Relaxed structures: Fm-3m BaF2(110) on R-3m RbTbS2(10-14)

4 cells of BaF2(110) on 3 of RbTbS2(10-14), with [1-10] along [20-2-1]; the film is strained by +2.7% and −1.0% in the plane and −0.5% along its normal. The learned potential PET-MAD placed the film on the substrate, for up to three pairs of terminations. DFT then relaxed up to 6 Å on each side of the interface, with the rest of the substrate held and the rest of the film rigid, and the same atoms of each slab alone.

The interface (36 Ba, 72 F, 21 Rb, 42 S and 21 Tb atoms), relaxed in r2SCAN+rVV10:
192
Lattice="0 8.9391 0 -12.1858 0 0 0 0 51.84" pbc="T T F"
S -10.153 0.492 6.841
S -6.091 0.492 6.841
S -2.029 0.492 6.841
Rb -12.18 6.745 6.801
Rb -8.118 6.745 6.801
Rb -4.057 6.745 6.801
Tb -8.125 2.213 7.274
Tb -4.063 2.213 7.274
Tb -0.001 2.213 7.274
S -10.154 4.123 7.265
S -6.092 4.123 7.265
S -2.03 4.123 7.265
S -8.124 2.313 9.911
S -4.062 2.313 9.911
S 0 2.313 9.911
Tb -10.156 4.22 10.022
Tb -6.094 4.22 10.022
Tb -2.032 4.22 10.022
Rb -10.153 8.614 10.015
Rb -6.091 8.614 10.015
Rb -2.029 8.614 10.015
S -8.124 6.056 10.237
S -4.062 6.056 10.237
S 0 6.056 10.237
S -10.155 4.152 12.801
S -6.093 4.152 12.801
S -2.031 4.152 12.801
Rb -8.124 1.556 13.024
Rb -4.062 1.556 13.024
Rb 0 1.556 13.024
Tb -8.124 6.026 13.024
Tb -4.062 6.026 13.024
Tb 0 6.026 13.024
S -10.155 7.899 13.246
S -6.093 7.899 13.246
S -2.031 7.899 13.246
S -8.124 5.998 15.796
S -4.062 5.998 15.796
S 0 5.998 15.796
Rb -10.155 3.402 16.018
Rb -6.093 3.402 16.018
Rb -2.031 3.402 16.018
Tb -10.155 7.872 16.018
Tb -6.093 7.872 16.018
Tb -2.031 7.872 16.018
S -8.124 0.806 16.241
S -4.062 0.806 16.241
S 0 0.806 16.241
S -10.155 7.844 18.79
S -6.093 7.844 18.79
S -2.031 7.844 18.79
Tb -8.124 0.778 19.013
Tb -4.062 0.778 19.013
Tb 0 0.778 19.013
Rb -8.124 5.248 19.013
Rb -4.062 5.248 19.013
Rb 0 5.248 19.013
S -10.155 2.652 19.236
S -6.093 2.652 19.236
S -2.031 2.652 19.236
S -12.178 0.74 21.805
S -8.12 0.739 21.767
S -4.064 0.741 21.812
Tb -10.169 2.605 22.001
Tb -6.069 2.603 22.006
Tb -2.029 2.603 22.031
Rb -10.194 7.088 21.991
Rb -6.037 7.087 21.997
Rb -2.035 7.097 21.972
S -8.119 4.49 22.112
S -12.173 4.467 22.221
S -4.064 4.459 22.238
Rb -8.136 0.013 24.815
S -10.088 2.635 24.833
S -6.153 2.633 24.845
S -2.011 2.608 24.814
Tb -8.13 4.572 24.796
Tb -12.132 4.541 24.997
Tb -4.075 4.52 25.026
S -2.025 6.343 25.029
Rb -12.057 0.054 25.198
S -6.099 6.343 25.214
S -10.119 6.37 25.24
Rb -4.201 0.05 25.311
F -8.146 4.47 27.087
F -0.139 4.359 27.235
F -3.838 4.283 27.255
F -6.455 0.043 27.674
F -9.43 0.067 27.699
Ba -7.938 2.087 27.723
Ba -7.98 6.908 27.762
F -3.288 0.048 27.887
F -0.486 0.06 27.875
Ba -1.909 2.336 27.947
Ba -1.875 6.741 28.012
F -1.915 4.528 29.495
Ba -10.98 0.052 29.849
F -9.494 2.389 29.78
F -6.437 2.383 29.79
F -9.517 6.633 29.831
F -6.434 6.626 29.822
Ba -4.964 0.038 29.87
Ba -11.208 4.501 29.868
Ba -4.723 4.504 29.9
F -3.521 2.19 29.986
F -0.246 2.205 29.96
F -3.535 6.826 29.995
F -0.212 6.819 29.989
F -9.441 0.044 32.014
F -6.506 0.039 32.021
Ba -7.973 2.306 32.027
F -9.517 4.498 31.995
F -6.428 4.5 32.004
Ba -7.975 6.705 32.034
F -3.385 0.034 32.064
F -0.361 0.039 32.056
Ba -1.872 2.282 32.056
F -3.396 4.505 32.116
F -0.34 4.503 32.095
Ba -1.871 6.725 32.063
Ba -11.015 0.035 34.212
Ba -4.922 0.035 34.212
F -9.511 2.271 34.212
F -6.428 2.269 34.212
F -3.418 2.271 34.212
F -0.335 2.269 34.212
Ba -11.015 4.505 34.212
Ba -4.922 4.505 34.212
F -9.511 6.74 34.212
F -6.428 6.738 34.212
F -3.418 6.74 34.212
F -0.335 6.738 34.212
F -9.474 0.034 36.377
F -6.464 0.036 36.377
F -3.381 0.034 36.377
F -0.371 0.036 36.377
Ba -7.969 2.27 36.377
Ba -1.876 2.27 36.377
F -9.474 4.503 36.377
F -6.464 4.506 36.377
F -3.381 4.503 36.377
F -0.371 4.506 36.377
Ba -7.969 6.739 36.377
Ba -1.876 6.739 36.377
Ba -11.015 0.035 38.542
Ba -4.922 0.035 38.542
F -9.511 2.271 38.542
F -6.428 2.269 38.542
F -3.418 2.271 38.542
F -0.335 2.269 38.542
Ba -11.015 4.505 38.542
Ba -4.922 4.505 38.542
F -9.511 6.74 38.542
F -6.428 6.738 38.542
F -3.418 6.74 38.542
F -0.335 6.738 38.542
F -9.477 0.033 40.728
F -6.457 0.033 40.729
F -3.384 0.033 40.728
F -0.364 0.033 40.729
Ba -7.969 2.27 40.694
Ba -1.876 2.27 40.694
F -9.477 4.502 40.728
F -6.457 4.503 40.729
F -3.384 4.502 40.728
F -0.364 4.503 40.729
Ba -7.969 6.739 40.694
Ba -1.876 6.739 40.694
F -9.499 2.266 42.883
F -6.438 2.265 42.881
F -3.406 2.266 42.883
F -0.345 2.265 42.881
F -9.499 6.736 42.883
F -6.438 6.735 42.881
F -3.406 6.736 42.883
F -0.345 6.735 42.881
Ba -11.015 0.031 42.956
Ba -4.922 0.031 42.956
Ba -11.015 4.5 42.956
Ba -4.922 4.5 42.956
Ba -7.968 2.261 44.916
Ba -1.875 2.261 44.916
Ba -7.968 6.731 44.916
Ba -1.875 6.731 44.916
F -9.359 0.026 44.989
F -6.579 0.027 44.987
F -3.266 0.026 44.989
F -0.486 0.027 44.987
F -9.359 4.496 44.989
F -6.579 4.497 44.987
F -3.266 4.496 44.989
F -0.486 4.497 44.987

The strained slab of Fm-3m BaF2(110) alone (36 Ba and 72 F atoms), relaxed in r2SCAN+rVV10:
108
Lattice="0 8.9391 0 -12.1858 0 0 0 0 30.24" pbc="T T F"
F -9.367 0.033 6.52
F -6.557 0.033 6.521
F -3.273 0.031 6.521
F -0.464 0.033 6.521
F -9.367 4.503 6.521
F -6.556 4.502 6.52
F -3.274 4.502 6.521
F -0.464 4.502 6.522
Ba -7.962 2.268 6.58
Ba -1.869 2.267 6.58
Ba -7.962 6.737 6.58
Ba -1.869 6.736 6.581
Ba -11.008 0.034 8.556
Ba -4.915 0.033 8.556
F -9.493 2.268 8.622
F -6.431 2.268 8.622
F -3.4 2.268 8.622
F -0.338 2.268 8.622
Ba -11.008 4.503 8.557
Ba -4.915 4.503 8.556
F -9.492 6.738 8.623
F -6.43 6.738 8.622
F -3.4 6.737 8.623
F -0.338 6.738 8.622
F -9.469 0.036 10.781
F -6.454 0.034 10.78
F -3.376 0.035 10.78
F -0.361 0.035 10.78
Ba -7.962 2.268 10.807
Ba -1.869 2.269 10.807
F -9.469 4.504 10.781
F -6.454 4.505 10.78
F -3.376 4.504 10.78
F -0.361 4.504 10.78
Ba -7.962 6.739 10.807
Ba -1.869 6.739 10.807
Ba -11.008 0.036 12.957
Ba -4.915 0.036 12.957
F -9.504 2.272 12.958
F -6.42 2.27 12.957
F -3.411 2.272 12.958
F -0.328 2.27 12.957
Ba -11.008 4.506 12.957
Ba -4.915 4.506 12.957
F -9.504 6.742 12.958
F -6.42 6.739 12.957
F -3.411 6.742 12.958
F -0.328 6.739 12.957
F -9.467 0.035 15.122
F -6.457 0.037 15.123
F -3.374 0.035 15.122
F -0.364 0.037 15.123
Ba -7.962 2.271 15.122
Ba -1.869 2.271 15.122
F -9.467 4.505 15.122
F -6.457 4.507 15.123
F -3.374 4.505 15.122
F -0.364 4.507 15.123
Ba -7.962 6.741 15.122
Ba -1.869 6.741 15.122
Ba -11.008 0.036 17.287
Ba -4.915 0.036 17.287
F -9.504 2.272 17.288
F -6.42 2.27 17.287
F -3.411 2.272 17.288
F -0.328 2.27 17.287
Ba -11.008 4.506 17.287
Ba -4.915 4.506 17.287
F -9.504 6.742 17.288
F -6.42 6.739 17.287
F -3.411 6.742 17.288
F -0.328 6.739 17.287
Ba -7.961 2.271 19.44
Ba -1.869 2.271 19.44
Ba -7.961 6.741 19.44
Ba -1.869 6.741 19.44
F -9.469 0.034 19.473
F -6.45 0.034 19.474
F -3.376 0.034 19.473
F -0.357 0.034 19.474
F -9.469 4.503 19.473
F -6.45 4.504 19.474
F -3.376 4.503 19.473
F -0.357 4.504 19.474
F -9.491 2.267 21.628
F -6.431 2.267 21.626
F -3.398 2.267 21.628
F -0.338 2.267 21.626
F -9.491 6.737 21.628
F -6.431 6.736 21.626
F -3.398 6.737 21.628
F -0.338 6.736 21.626
Ba -11.008 0.032 21.701
Ba -4.915 0.032 21.701
Ba -11.008 4.501 21.701
Ba -4.915 4.501 21.701
F -9.351 0.028 23.734
F -6.572 0.029 23.732
F -3.259 0.028 23.734
F -0.479 0.029 23.732
Ba -7.961 2.263 23.661
Ba -1.868 2.263 23.661
F -9.351 4.497 23.734
F -6.572 4.498 23.732
F -3.259 4.497 23.734
F -0.479 4.498 23.732
Ba -7.961 6.732 23.661
Ba -1.868 6.732 23.661
